Relaxed point defects in CuZn2AlSe4 (I-4)

Each is one defect in a periodic cell, named by the atoms that it adds and removes. Nearby atoms may have rearranged, and its site needn't be the most stable one. Unless it was free, the lattice is the bulk crystal's, which may come from another functional.

Al in place of one Se atom (Al7Cu6Se23Zn12, charge -1), relaxed in r2SCAN:
48
Lattice="2.8079 -8.4236 -5.6203 2.8079 8.4236 -5.6203 8.4236 -2.8079 5.6203" pbc="T T T"
Zn 5.661 -2.719 -8.447
Se 7.04 -4.161 -7.106
Se 9.84 -1.355 -7.08
Se 4.234 4.31 -7.063
Se 4.199 -1.367 -7.039
Se 7.098 1.428 -7.031
Cu 8.499 -2.849 -5.758
Zn 5.656 -5.554 -5.688
Cu 2.831 -2.775 -5.628
Zn 5.622 0.033 -5.623
Se 7.034 -1.531 -4.395
Se 4.163 1.505 -4.363
Se 12.658 -1.415 -4.252
Se 7.008 4.236 -4.285
Se 4.258 7.139 -4.27
Se 7.053 -6.988 -4.229
Se 4.248 -4.155 -4.23
Se 9.855 -4.058 -4.179
Se 9.817 1.423 -4.21
Al 5.686 -2.767 -2.883
Zn 2.83 0.089 -2.9
Al 5.602 2.796 -2.859
Al 5.643 -8.377 -2.828
Zn 2.829 -5.599 -2.829
Zn 8.482 -5.531 -2.808
Al 11.288 -2.759 -2.8
Zn 8.265 -0.112 -2.772
Al 11.177 2.82 -2.814
Zn 8.458 5.539 -2.789
Se 4.375 -1.275 -1.482
Se 9.902 -7.001 -1.418
Se 6.999 -4.149 -1.41
Se 9.95 -1.389 -1.434
Al 6.945 1.298 -1.416
Se 1.385 1.403 -1.386
Se 9.763 4.068 -1.334
Zn 8.522 -2.771 -0.058
Zn 2.89 -2.696 -0.053
Cu 11.231 0.123 -0.09
Cu 11.165 5.577 -0.084
Zn 8.426 -8.37 0.002
Cu 5.659 -5.579 0.007
Cu 5.595 -0.153 0.243
Zn 8.137 2.566 0.216
Se 9.817 -4.248 1.411
Se 7.143 -1.42 1.473
Se 9.897 1.398 1.459
Al 8.502 0.039 2.83

Al in place of one Se atom (Al7Cu6Se23Zn12, charge -3), relaxed in r2SCAN:
48
Lattice="2.8079 -8.4236 -5.6203 2.8079 8.4236 -5.6203 8.4236 -2.8079 5.6203" pbc="T T T"
Zn 5.633 -2.8 -8.41
Al 8.42 0.039 -8.38
Se 7.089 -4.155 -7.067
Se 4.14 4.223 -7.06
Se 4.197 -1.356 -7.035
Se 9.827 -1.372 -7.026
Se 7.035 1.408 -6.968
Zn 5.716 -5.566 -5.679
Cu 2.844 -2.81 -5.666
Cu 2.911 -8.35 -5.618
Cu 8.464 -2.821 -5.619
Zn 5.605 5.589 -5.632
Zn 5.576 0.004 -5.534
Se 7.006 -1.482 -4.276
Se 4.18 1.516 -4.285
Se 9.913 1.5 -4.301
Se 6.988 -7.07 -4.185
Se 4.239 -4.189 -4.239
Se 9.931 -4.122 -4.23
Se 12.656 -1.426 -4.234
Se 7.016 4.218 -4.241
Se 4.258 7.094 -4.204
Zn 8.489 -5.563 -2.905
Al 5.628 -2.773 -2.853
Zn 2.864 0.059 -2.876
Zn 2.816 -5.604 -2.804
Al 11.231 -2.777 -2.791
Zn 8.468 5.551 -2.792
Zn 8.267 0.279 -2.741
Al 5.765 2.698 -2.704
Se 9.915 -7.016 -1.476
Se 7 -4.179 -1.46
Se 9.883 -1.386 -1.473
Se 4.192 -1.462 -1.436
Se 1.42 1.476 -1.441
Se 10.018 4.249 -1.397
Al 6.823 1.207 -1.153
Zn 8.348 2.751 -0.328
Zn 8.459 -2.747 -0.077
Zn 8.478 -8.376 -0.038
Cu 5.63 -5.552 -0.016
Cu 11.159 0.022 -0.026
Cu 5.497 -0.16 0.105
Se 9.86 -4.222 1.341
Se 7.058 -1.423 1.448
Se 9.858 1.456 1.394
Al 8.456 -5.575 2.747
Al 8.492 0.046 2.72

Al in place of one Se atom (Al7Cu6Se23Zn12, charge +2, atomic moments summing to 0.5 μB), relaxed in r2SCAN:
48
Lattice="2.8079 -8.4236 -5.6203 2.8079 8.4236 -5.6203 8.4236 -2.8079 5.6203" pbc="T T T"
Zn 5.667 -2.761 -8.415
Se 7.08 1.424 -7.058
Se 4.216 4.248 -7.052
Se 7.089 -4.2 -6.999
Se 4.181 -1.408 -7.026
Se 9.795 -1.367 -7.039
Zn 5.595 -5.586 -5.65
Zn 5.602 0.058 -5.702
Cu 2.816 -2.792 -5.614
Cu 8.429 -2.748 -5.635
Se 6.975 -1.403 -4.252
Se 4.152 1.451 -4.311
Se 7.007 4.193 -4.252
Se 7.033 -7.008 -4.228
Se 4.24 -4.145 -4.229
Se 9.822 -4.136 -4.23
Se 12.615 -1.428 -4.235
Se 9.82 1.488 -4.237
Se 4.227 7.087 -4.248
Zn 8.723 -0.289 -3.092
Al 5.481 2.876 -2.965
Zn 2.823 -5.608 -2.853
Al 5.61 -8.421 -2.82
Zn 8.466 -5.585 -2.782
Al 5.649 -2.82 -2.822
Al 11.281 -2.819 -2.821
Zn 2.76 0.056 -2.849
Al 11.24 2.81 -2.797
Zn 8.388 5.586 -2.775
Se 4.297 -1.343 -1.46
Se 9.883 -7.006 -1.391
Se 6.983 -4.201 -1.406
Se 9.908 -1.433 -1.381
Se 1.349 1.394 -1.368
Se 9.815 4.144 -1.384
Al 6.671 1.357 -1.087
Cu 11.233 0.077 -0.08
Zn 8.431 -8.4 -0.018
Cu 5.591 -5.592 -0.027
Zn 8.442 -2.855 -0.017
Zn 2.814 -2.76 -0.024
Cu 11.171 5.595 -0.014
Zn 8.531 2.816 0.191
Cu 5.46 -0.251 0.272
Se 9.82 -4.259 1.407
Se 7.104 -1.417 1.454
Se 9.89 1.327 1.465
Al 8.445 0.015 2.871

Al in place of one Se atom (Al7Cu6Se23Zn12, charge -2, atomic moments summing to 0.4 μB), relaxed in r2SCAN:
48
Lattice="2.8079 -8.4236 -5.6203 2.8079 8.4236 -5.6203 8.4236 -2.8079 5.6203" pbc="T T T"
Zn 5.665 -2.752 -8.412
Se 7.07 -4.154 -7.07
Se 9.834 -1.359 -7.059
Se 4.183 4.262 -7.061
Se 4.202 -1.363 -7.034
Se 7.071 1.416 -7.008
Zn 5.676 -5.56 -5.688
Cu 8.495 -2.828 -5.689
Cu 2.829 -2.784 -5.643
Zn 5.604 0.024 -5.582
Se 7.017 -1.512 -4.34
Se 4.169 1.508 -4.331
Se 7.001 4.214 -4.251
Se 7.023 -7.022 -4.216
Se 4.238 -4.172 -4.243
Se 9.903 -4.082 -4.197
Se 12.657 -1.415 -4.245
Se 9.85 1.446 -4.247
Se 4.258 7.12 -4.238
Zn 8.489 -5.548 -2.86
Al 5.65 -2.776 -2.872
Zn 2.847 0.062 -2.899
Al 5.635 -8.377 -2.804
Zn 2.824 -5.599 -2.818
Al 11.271 -2.762 -2.79
Al 5.647 2.734 -2.77
Zn 8.461 5.549 -2.799
Zn 8.259 0.027 -2.748
Se 4.265 -1.39 -1.467
Se 9.91 -7.007 -1.449
Se 6.996 -4.168 -1.437
Se 9.924 -1.396 -1.443
Se 1.404 1.437 -1.427
Se 9.888 4.17 -1.364
Al 6.913 1.278 -1.284
Zn 8.483 -2.763 -0.066
Cu 11.193 0.078 -0.06
Zn 8.445 -8.366 -0.02
Cu 5.641 -5.567 0.002
Zn 2.839 -2.774 -0.031
Zn 8.289 2.676 0.002
Cu 5.552 -0.131 0.131
Se 9.822 -4.241 1.381
Se 7.09 -1.405 1.439
Se 9.901 1.428 1.448
Al 8.397 -5.598 2.781
Al 8.493 0.042 2.77
Cu 8.446 -2.785 5.572

Al in place of one Cu atom (Al7Cu5Se24Zn12, charge +2), loosely relaxed in r2SCAN:
48
Lattice="2.8079 -8.4236 -5.6203 2.8079 8.4236 -5.6203 8.4236 -2.8079 5.6203" pbc="T T T"
Zn 5.537 -2.865 -8.382
Se 7.048 -4.225 -7.025
Se 4.171 -1.393 -7.019
Se 9.747 -1.39 -7.025
Se 7.056 1.4 -7.004
Se 4.164 4.186 -7.029
Cu 2.812 -2.797 -5.62
Cu 8.391 -2.808 -5.624
Zn 5.609 -0.001 -5.602
Cu 2.811 2.777 -5.625
Zn 5.652 -5.574 -5.549
Se 7.025 -7.065 -4.226
Se 9.816 -4.17 -4.238
Se 4.222 -4.145 -4.221
Se 12.629 -1.453 -4.247
Se 7.01 -1.439 -4.226
Se 4.217 1.448 -4.211
Se 9.841 1.453 -4.213
Se 7.005 4.172 -4.212
Se 4.207 7.053 -4.24
Zn 2.88 -0.072 -2.852
Al 5.63 -8.357 -2.788
Zn 2.883 -5.576 -2.784
Zn 8.41 -5.602 -2.801
Al 11.193 -2.866 -2.789
Al 5.642 -2.8 -2.806
Zn 8.424 -0.013 -2.823
Al 5.613 2.803 -2.801
Se 9.878 -7.01 -1.4
Se 6.976 -4.207 -1.397
Se 4.284 -1.412 -1.386
Se 9.888 -1.412 -1.423
Se 1.364 1.399 -1.393
Se 7 1.419 -1.413
Se 9.867 4.206 -1.395
Zn 8.377 -8.366 -0.071
Zn 2.856 -2.865 -0.08
Cu 5.617 -5.606 0.004
Zn 8.437 -2.81 -0.035
Cu 5.641 0.019 -0.013
Zn 8.379 2.754 0.07
Se 9.826 -4.244 1.39
Se 7.032 -1.372 1.375
Se 9.82 1.317 1.403
Al 8.485 -5.646 2.771
Zn 5.554 -2.729 2.753
Al 8.358 0.013 2.786
Al 8.424 -2.813 5.607

Al in place of one Cu atom (Al7Cu5Se24Zn12, charge +1, atomic moments summing to 0.4 μB), loosely relaxed in r2SCAN:
48
Lattice="2.8079 -8.4236 -5.6203 2.8079 8.4236 -5.6203 8.4236 -2.8079 5.6203" pbc="T T T"
Zn 5.538 -2.93 -8.342
Se 7.047 -4.273 -6.977
Se 4.156 -1.388 -7.032
Se 9.742 -1.379 -7.023
Se 7.069 1.385 -7.021
Se 4.194 4.182 -7.04
Zn 5.581 -5.665 -5.593
Cu 8.387 -2.803 -5.631
Zn 5.617 -0.002 -5.628
Al 3.077 -8.206 -5.397
Se 6.994 -7.103 -4.248
Se 4.213 -4.175 -4.245
Se 9.783 -4.179 -4.227
Se 7.006 -1.434 -4.222
Se 12.488 -1.429 -4.188
Se 4.248 1.467 -4.245
Se 9.838 1.487 -4.167
Se 7.064 4.164 -4.177
Se 4.252 6.846 -4.162
Zn 2.874 -0.057 -2.922
Al 5.578 -8.418 -2.841
Zn 2.857 -5.643 -2.837
Zn 8.387 -5.649 -2.827
Al 5.62 -2.815 -2.834
Al 11.124 -2.85 -2.764
Zn 8.41 0.006 -2.802
Al 5.619 2.816 -2.801
Se 1.396 1.462 -1.6
Se 9.866 -7.037 -1.423
Se 6.96 -4.223 -1.424
Se 4.263 -1.414 -1.425
Se 9.834 -1.41 -1.369
Se 7.007 1.457 -1.396
Se 10.015 4.342 -1.277
Zn 2.901 -2.905 -0.059
Cu 5.631 0.018 -0.051
Zn 8.345 -8.353 -0.042
Cu 5.625 -5.619 0.002
Cu 11.233 -5.626 -0.027
Zn 8.391 -2.836 -0.015
Cu 11.234 -0.007 -0.009
Zn 8.428 2.871 0.014
Se 9.803 1.376 1.349
Se 9.811 -4.273 1.369
Se 6.987 -1.383 1.36
Al 8.351 0.038 2.697
Al 8.474 -5.598 2.841
Zn 5.619 -2.753 2.846

Al in place of one Zn atom (Al7Cu6Se24Zn11, charge +1), loosely relaxed in r2SCAN:
48
Lattice="2.8079 -8.4236 -5.6203 2.8079 8.4236 -5.6203 8.4236 -2.8079 5.6203" pbc="T T T"
Zn 5.654 -2.836 -8.45
Al 8.442 -0.035 -8.436
Zn 5.572 2.822 -8.435
Se 7.069 -4.243 -7.018
Se 4.192 -1.374 -7.003
Se 9.796 -1.399 -7.017
Se 7.039 1.362 -6.992
Se 4.163 4.229 -7.019
Zn 5.608 -5.632 -5.622
Cu 2.813 -2.813 -5.608
Cu 8.429 -2.812 -5.637
Al 5.611 -0.004 -5.625
Cu 8.42 2.813 -5.615
Zn 5.61 5.616 -5.614
Se 6.997 -7.062 -4.208
Se 4.212 -4.189 -4.218
Se 9.837 -4.168 -4.211
Se 6.982 -1.426 -4.25
Se 12.631 -1.449 -4.227
Se 4.246 1.42 -4.249
Se 9.841 1.447 -4.235
Se 7.014 4.176 -4.225
Se 4.216 7.067 -4.221
Zn 8.419 -5.616 -2.807
Al 5.574 -2.823 -2.8
Al 11.214 -2.776 -2.825
Zn 2.782 -0.042 -2.801
Zn 8.446 0.04 -2.8
Al 5.652 2.82 -2.803
Al 11.222 2.812 -2.812
Se 9.884 -7.019 -1.407
Se 6.962 -4.197 -1.413
Se 4.251 -1.412 -1.393
Se 9.854 -1.416 -1.401
Se 1.371 1.408 -1.418
Se 6.972 1.405 -1.396
Se 9.872 4.203 -1.4
Zn 8.435 -8.416 -0.011
Zn 8.406 -2.812 0.008
Cu 0.007 0.004 -0.015
Cu 5.607 0.002 0.011
Cu 11.229 -0.004 -0.017
Zn 8.426 2.812 -0.002
Se 9.811 -4.261 1.388
Se 7.029 -1.357 1.398
Se 9.826 1.363 1.401
Zn 5.629 -2.806 2.808
Al 8.426 0 2.807

Zn in place of one Cu atom (Al12Cu11Se48Zn25, charge +1), relaxed in r2SCAN:
96
Lattice="-8.4236 -8.4236 -5.6203 8.4236 -8.4236 -5.6203 5.6157 -5.6157 11.2405" pbc="T T T"
Zn 0.029 -14.012 -8.409
Se 1.44 -15.454 -7.015
Se -1.448 -12.633 -7.023
Se 4.174 -12.623 -7.025
Cu 2.811 -14.036 -5.619
Zn 5.587 -11.252 -5.584
Zn 0.003 -11.236 -5.621
Cu -2.801 -8.428 -5.622
Se -1.404 -15.401 -4.22
Se 4.22 -15.408 -4.224
Se 1.39 -12.684 -4.224
Se 7.01 -12.685 -4.219
Se -6.989 -9.811 -4.201
Se -1.395 -9.789 -4.225
Se 4.204 -9.784 -4.221
Se -4.208 -7.065 -4.217
Se 1.39 -7.062 -4.216
Se 6.985 -7.044 -4.202
Zn 2.793 -16.838 -2.814
Al -0.003 -14.045 -2.814
Al 5.603 -14.045 -2.806
Zn 8.387 -11.259 -2.779
Zn -2.801 -11.232 -2.817
Zn 2.784 -11.239 -2.806
Al 5.587 -8.457 -2.79
Al -5.594 -8.393 -2.788
Al -0.002 -8.43 -2.813
Zn -2.79 -5.612 -2.804
Zn 2.81 -5.629 -2.818
Se 4.252 -18.253 -1.4
Se 1.356 -15.432 -1.397
Se 6.978 -15.433 -1.404
Se -1.359 -12.644 -1.406
Se 4.25 -12.64 -1.405
Se -4.258 -9.822 -1.408
Se 1.358 -9.816 -1.398
Se 6.978 -9.815 -1.394
Se -1.361 -7.036 -1.402
Se 4.26 -7.03 -1.403
Se 1.356 -4.214 -1.406
Cu 5.613 -16.837 0
Zn -2.803 -14.042 -0.022
Zn 2.809 -14.041 -0.004
Zn 8.423 -14.039 -0.003
Cu -0.001 -11.234 -0.003
Cu 5.611 -11.233 0.001
Cu 11.227 -11.229 -0.003
Zn -2.805 -8.429 -0.001
Zn 2.81 -8.431 0.001
Zn 8.422 -8.427 0.021
Cu -0.003 -5.624 -0.001
Cu 5.612 -5.612 0.003
Zn 2.826 -2.84 -0.04
Se 1.415 -18.217 1.402
Se 7.028 -18.198 1.4
Se 4.201 -15.484 1.403
Se 9.823 -15.486 1.399
Se -4.201 -12.598 1.388
Se 1.407 -12.596 1.401
Se 7.027 -12.595 1.397
Se -1.413 -9.881 1.406
Se 4.201 -9.874 1.402
Se 9.82 -9.877 1.405
Se 1.413 -6.979 1.395
Se 4.196 -4.249 1.4
Al 2.818 -16.854 2.801
Al 8.425 -16.836 2.817
Zn 0.034 -14.077 2.783
Zn 5.614 -14.035 2.809
Zn 11.193 -13.997 2.778
Al -2.843 -11.21 2.788
Al 2.808 -11.236 2.809
Al 8.407 -11.226 2.804
Zn -0.001 -8.418 2.807
Zn 5.609 -8.424 2.809
Al 2.803 -5.619 2.804
Se 1.456 -15.46 4.22
Se 7.058 -15.453 4.218
Se -1.422 -12.604 4.198
Se 4.166 -12.626 4.22
Se 9.769 -12.626 4.219
Se 1.439 -9.842 4.217
Se 7.057 -9.835 4.221
Se 4.162 -7.009 4.217
Se 1.448 -4.218 4.216
Cu 8.41 -14.036 5.62
Zn 5.62 -11.237 5.614
Zn 11.202 -11.21 5.583
Cu 2.804 -8.425 5.614
Cu 8.427 -8.431 5.618
Zn 0.029 -11.206 5.659
Se 4.222 -9.78 7.016
Se 7.011 -7.062 7.014
Al 5.642 -8.446 8.404
Se 4.227 -7.049 9.815
Zn 5.617 -5.619 11.236

Cu in place of one Zn atom (Al12Cu13Se48Zn23, charge -1), relaxed in r2SCAN:
96
Lattice="-8.4236 -8.4236 -5.6203 8.4236 -8.4236 -5.6203 5.6157 -5.6157 11.2405" pbc="T T T"
Cu -0.001 -14.04 -8.426
Se 1.432 -15.429 -7.04
Se -1.434 -12.652 -7.041
Se 4.162 -12.618 -7.023
Zn 0.036 -16.83 -5.656
Zn -0.029 -11.258 -5.661
Cu 2.809 -19.652 -5.616
Cu 2.803 -14.057 -5.631
Cu -2.801 -14.026 -5.627
Zn -5.609 -11.221 -5.613
Zn 5.612 -11.231 -5.629
Cu -2.812 -8.42 -5.615
Cu 2.808 -8.43 -5.622
Cu 8.41 -8.409 -5.606
Se -1.388 -15.407 -4.228
Se 4.227 -15.4 -4.215
Se 1.391 -12.678 -4.226
Se 7.012 -12.671 -4.217
Se -7.006 -9.78 -4.216
Se -1.387 -9.786 -4.222
Se 4.218 -9.793 -4.217
Se -4.229 -7.066 -4.213
Se 1.399 -7.062 -4.211
Se 7.037 -7.049 -4.192
Zn 2.819 -16.857 -2.807
Al 0.002 -14.042 -2.824
Al 5.621 -14.039 -2.811
Zn -2.805 -11.225 -2.812
Zn 2.8 -11.234 -2.82
Zn 8.426 -11.215 -2.808
Al -5.64 -8.4 -2.776
Al -0.005 -8.424 -2.811
Al 5.64 -8.407 -2.844
Zn -2.83 -5.617 -2.807
Zn 2.829 -5.611 -2.81
Se 4.252 -18.267 -1.39
Se 1.363 -15.432 -1.406
Se 6.981 -15.429 -1.4
Se -1.356 -12.648 -1.404
Se 4.252 -12.648 -1.403
Se -4.249 -9.822 -1.401
Se 1.362 -9.813 -1.398
Se 6.973 -9.814 -1.402
Se -1.363 -7.027 -1.399
Se 4.264 -7.035 -1.405
Se 1.367 -4.199 -1.402
Cu 5.633 -16.855 0.012
Cu 0.005 -16.849 0.001
Zn -2.801 -14.038 0.001
Zn 2.815 -14.049 0.006
Zn 8.429 -14.044 0.007
Cu -0.002 -11.229 0.001
Cu 5.615 -11.23 -0.004
Zn -2.81 -8.43 0.002
Zn 2.822 -8.417 -0.008
Cu 0.001 -5.612 0.001
Se 1.421 -18.204 1.4
Se 7.001 -18.223 1.427
Se 4.199 -15.493 1.406
Se 9.826 -15.481 1.407
Se -4.195 -12.591 1.403
Se 1.415 -12.592 1.399
Se 7.026 -12.593 1.403
Se -1.413 -9.871 1.41
Se 4.207 -9.869 1.405
Se 9.815 -9.871 1.407
Se 1.418 -6.975 1.401
Se 4.203 -4.255 1.407
Al 2.828 -16.872 2.843
Al 8.398 -16.869 2.778
Zn 5.62 -14.056 2.81
Zn -0.003 -14.028 2.823
Zn 11.232 -14.036 2.812
Al -2.809 -11.23 2.826
Al 2.807 -11.229 2.811
Al 8.43 -11.238 2.81
Zn 0.005 -8.421 2.814
Zn 5.63 -8.415 2.806
Al 2.809 -5.61 2.813
Se 7.068 -15.46 4.217
Se 1.444 -15.447 4.217
Se -1.441 -12.614 4.23
Se 4.172 -12.627 4.216
Se 9.787 -12.626 4.223
Se 1.449 -9.839 4.218
Se 7.064 -9.842 4.219
Se 4.171 -7.008 4.221
Se 1.445 -4.223 4.223
Zn 5.62 -11.237 5.621
Cu 2.807 -8.422 5.623
Zn 11.258 -11.272 5.66
Zn -0.021 -11.192 5.665
Se 4.222 -9.792 7.023
Se 7.014 -7.062 7.024
Al 5.614 -8.425 8.431
Se 4.261 -7.029 9.837

One Cu vacancy (Al12Cu11Se48Zn24, charge -1), relaxed in r2SCAN:
95
Lattice="-8.4236 -8.4236 -5.6203 8.4236 -8.4236 -5.6203 5.6157 -5.6157 11.2405" pbc="T T T"
Zn -0.038 -14.085 -8.464
Se 1.459 -15.455 -7.029
Se -1.444 -12.627 -7.028
Se 4.173 -12.62 -7.017
Zn 5.655 -11.192 -5.667
Zn 0.011 -16.845 -5.637
Cu -2.808 -14.035 -5.62
Cu 2.811 -14.042 -5.624
Zn -5.655 -11.19 -5.574
Zn 0.005 -11.239 -5.629
Cu 2.822 -8.426 -5.621
Se -7.055 -9.713 -4.263
Se 7.062 -7.133 -4.256
Se -1.387 -15.4 -4.22
Se 4.233 -15.395 -4.217
Se 1.402 -12.676 -4.213
Se 7.014 -12.658 -4.213
Se -1.388 -9.785 -4.226
Se 4.239 -9.785 -4.216
Se -4.234 -7.064 -4.218
Se 1.401 -7.065 -4.218
Zn 2.833 -16.858 -2.806
Al 0.004 -14.039 -2.808
Al 5.633 -14.029 -2.815
Zn -2.808 -11.229 -2.812
Zn 2.827 -11.22 -2.815
Zn 8.47 -11.175 -2.843
Al -5.636 -8.463 -2.834
Al 0.001 -8.421 -2.812
Al 5.642 -8.385 -2.829
Zn -2.825 -5.619 -2.818
Zn 2.807 -5.598 -2.803
Se 4.26 -18.279 -1.401
Se 1.369 -15.438 -1.406
Se 6.982 -15.431 -1.396
Se -1.363 -12.65 -1.401
Se 4.258 -12.65 -1.397
Se -4.246 -9.817 -1.397
Se 1.362 -9.817 -1.401
Se 6.975 -9.813 -1.403
Se -1.357 -7.025 -1.403
Se 4.251 -7.025 -1.4
Se 1.364 -4.189 -1.401
Cu 5.622 -16.861 0
Cu 0.002 -16.846 0.003
Zn 2.812 -14.043 0.006
Zn 8.442 -14.04 0
Cu -5.609 -11.236 0.003
Cu 0.001 -11.235 0.003
Cu 5.62 -11.227 0
Zn -2.799 -8.424 -0.002
Zn 2.816 -8.422 -0.002
Cu -0.001 -5.6 0.004
Zn 2.853 -19.696 0.053
Se 1.423 -18.21 1.397
Se 7.034 -18.227 1.402
Se 4.207 -15.492 1.404
Se 9.825 -15.485 1.412
Se -4.198 -12.59 1.408
Se 1.413 -12.599 1.407
Se 7.037 -12.592 1.399
Se -1.409 -9.865 1.401
Se 4.2 -9.873 1.408
Se 9.822 -9.867 1.403
Se 1.416 -6.977 1.4
Se 4.2 -4.25 1.401
Al 8.424 -16.861 2.8
Al 2.796 -16.844 2.818
Zn -0.054 -13.998 2.845
Zn 5.623 -14.04 2.808
Al -2.769 -11.258 2.831
Al 2.8 -11.234 2.814
Al 8.443 -11.242 2.815
Zn 0.007 -8.425 2.812
Zn 5.623 -8.422 2.81
Al 2.81 -5.61 2.81
Zn 11.285 -14.083 2.851
Se 1.431 -15.452 4.216
Se 7.07 -15.456 4.218
Se 4.174 -12.628 4.219
Se 9.806 -12.626 4.221
Se 1.444 -9.844 4.226
Se 7.071 -9.842 4.214
Se 4.173 -7.007 4.217
Se 1.448 -4.217 4.213
Se -1.519 -12.674 4.262
Cu 2.796 -14.039 5.618
Zn -0.041 -11.278 5.573
Zn 5.62 -11.232 5.623
Cu 2.807 -8.423 5.621
Zn 5.617 -5.621 5.64
Se 4.219 -9.793 7.019
Se 7.009 -7.073 7.028
Al 5.578 -8.406 8.452
Se 4.327 -6.99 9.882
